Relaxed structures: I-42d AgInTe2(110) on Pm-3m CsHgF3(110)

1 cell of AgInTe2(110) on 2 of CsHgF3(110), with [1-11] along [1-11]; the film is strained by +1.9% and −0.5% in the plane and −0.9% along its normal. The learned potential PET-MAD placed the film on the substrate, for up to three pairs of terminations. DFT then relaxed up to 6 Å on each side of the interface, with the rest of the substrate held and the rest of the film rigid, and the same atoms of each slab alone.

The interface (10 Ag, 14 Cs, 42 F, 14 Hg, 10 In and 20 Te atoms), relaxed in r2SCAN+rVV10:
110
Lattice="4.5725 6.4665 0 -4.5725 6.4665 0 0 0 57.6" pbc="T T F"
F -2.289 4.933 6.736
F 2.284 4.933 6.736
F 0.002 2.889 8.049
Hg -2.285 3.244 7.96
Hg 2.288 3.244 7.96
Cs -0.002 6.312 8.022
F 0.002 9.356 8.049
Cs -0.002 12.778 8.022
F -2.285 8.072 9.371
F 2.287 8.072 9.371
F -2.291 4.86 9.755
F 2.282 4.86 9.755
F 0.004 0.113 11.21
Cs 0.002 3.266 11.207
Hg -2.283 6.524 11.215
Hg 2.289 6.524 11.215
F 0.004 6.579 11.21
Cs 0.002 9.732 11.207
F -2.286 4.85 12.825
F 2.286 4.85 12.825
F -2.286 8.083 12.825
F 2.286 8.083 12.825
Cs 0 0 14.442
Hg -2.286 3.233 14.442
F 0 3.233 14.442
Hg 2.286 3.233 14.442
Cs 0 6.466 14.442
F 0 9.7 14.442
F -2.286 4.85 16.058
F 2.286 4.85 16.058
F -2.286 8.083 16.058
F 2.286 8.083 16.058
F 0 0 17.675
Cs 0 3.233 17.675
Hg -2.286 6.466 17.675
F 0 6.466 17.675
Hg 2.286 6.466 17.675
Cs 0 9.7 17.675
F -2.286 4.85 19.292
F 2.286 4.85 19.292
F -2.286 8.083 19.292
F 2.286 8.083 19.292
Cs 0 0 20.908
Hg -2.286 3.233 20.908
F 0 3.233 20.908
Hg 2.286 3.233 20.908
Cs 0 6.466 20.908
F 0 9.7 20.908
F -2.286 4.85 22.525
F 2.286 4.85 22.525
F -2.286 8.083 22.525
F 2.286 8.083 22.525
F 0.033 6.475 23.968
Cs -0.004 9.727 23.976
F -0.023 12.866 24.135
Cs 0.012 3.264 24.15
Hg -2.296 6.438 24.151
Hg 2.303 6.471 24.151
F -2.467 8.095 25.693
F -2.248 4.784 25.791
F 2.269 4.808 25.795
F 2.531 8.138 25.791
F 0.007 9.919 26.834
Cs 0.011 6.855 26.87
Cs 0.005 12.827 27.29
Hg 2.236 9.664 27.518
Hg -2.183 9.759 27.466
F -0.055 3.956 27.561
F -1.486 5.807 28.985
F 1.705 5.771 28.964
In 0.088 4.644 29.653
Te -2.895 8.76 29.823
Te 2.02 9.52 30.197
Ag -0.69 10.063 30.67
In 2.2 7.452 32.12
Te -0.041 12.37 32.101
Te -0.035 5.85 32.202
Ag -2.214 7.448 32.256
Ag -0.092 4.264 34.4
Te -2.385 9.14 34.397
Te 2.221 9.114 34.445
In -0.075 10.742 34.419
Te -0.065 5.88 36.66
In -2.362 7.507 36.687
Ag 2.193 7.5 36.705
Te -0.101 12.374 36.711
Te 2.187 9.14 38.948
In -0.075 4.276 38.97
Te -2.352 9.114 38.996
Ag -0.092 10.73 38.951
In 2.211 7.507 41.238
Te -0.065 12.347 41.211
Te -0.101 5.907 41.262
Ag -2.38 7.5 41.256
Ag -0.092 4.264 43.502
Te -2.385 9.14 43.499
Te 2.221 9.114 43.547
In -0.075 10.742 43.521
Te -0.065 5.88 45.762
In -2.362 7.507 45.789
Ag 2.193 7.5 45.807
Te -0.101 12.374 45.812
In -0.148 4.185 48.023
Te -2.302 9.218 48.019
Te 2.022 9.206 48.02
Ag -0.162 11.145 48.323
In 2.313 6.943 49.614
Ag -2.567 6.983 49.567
Te -0.115 5.779 50.318
Te -0.111 12.304 50.817

The strained slab of I-42d AgInTe2(110) alone (10 Ag, 10 In and 20 Te atoms), relaxed in r2SCAN+rVV10:
40
Lattice="4.5725 6.4665 0 -4.5725 6.4665 0 0 0 34.56" pbc="T T F"
Te -2.405 9.045 6.586
Te 2.168 8.996 7.072
In 0.021 3.721 7.743
Ag -0.27 10.189 7.795
Ag -2.404 7.873 9.062
Te -0.243 5.948 9.373
In 2.16 7.405 9.359
Te -0.009 12.414 9.359
Ag -0.077 4.238 11.577
Te -2.37 9.114 11.574
Te 2.236 9.089 11.621
In -0.06 10.717 11.596
Te -0.05 5.855 13.837
In -2.347 7.482 13.863
Ag 2.208 7.474 13.881
Te -0.086 12.348 13.887
In -0.06 4.25 16.147
Te 2.202 9.114 16.125
Ag -0.077 10.705 16.128
Te -2.337 9.089 16.172
Te -0.086 5.882 18.438
Ag -2.365 7.474 18.432
In 2.225 7.482 18.414
Te -0.05 12.321 18.388
Ag -0.077 4.238 20.679
Te -2.37 9.114 20.675
Te 2.236 9.089 20.723
In -0.06 10.717 20.698
Te -0.05 5.855 22.939
In -2.347 7.482 22.965
Ag 2.208 7.474 22.983
Te -0.086 12.348 22.989
In -0.133 4.16 25.2
Te -2.287 9.192 25.196
Te 2.037 9.18 25.197
Ag -0.147 11.12 25.499
Ag -2.552 6.957 26.744
In 2.328 6.918 26.79
Te -0.1 5.754 27.494
Te -0.096 12.278 27.994
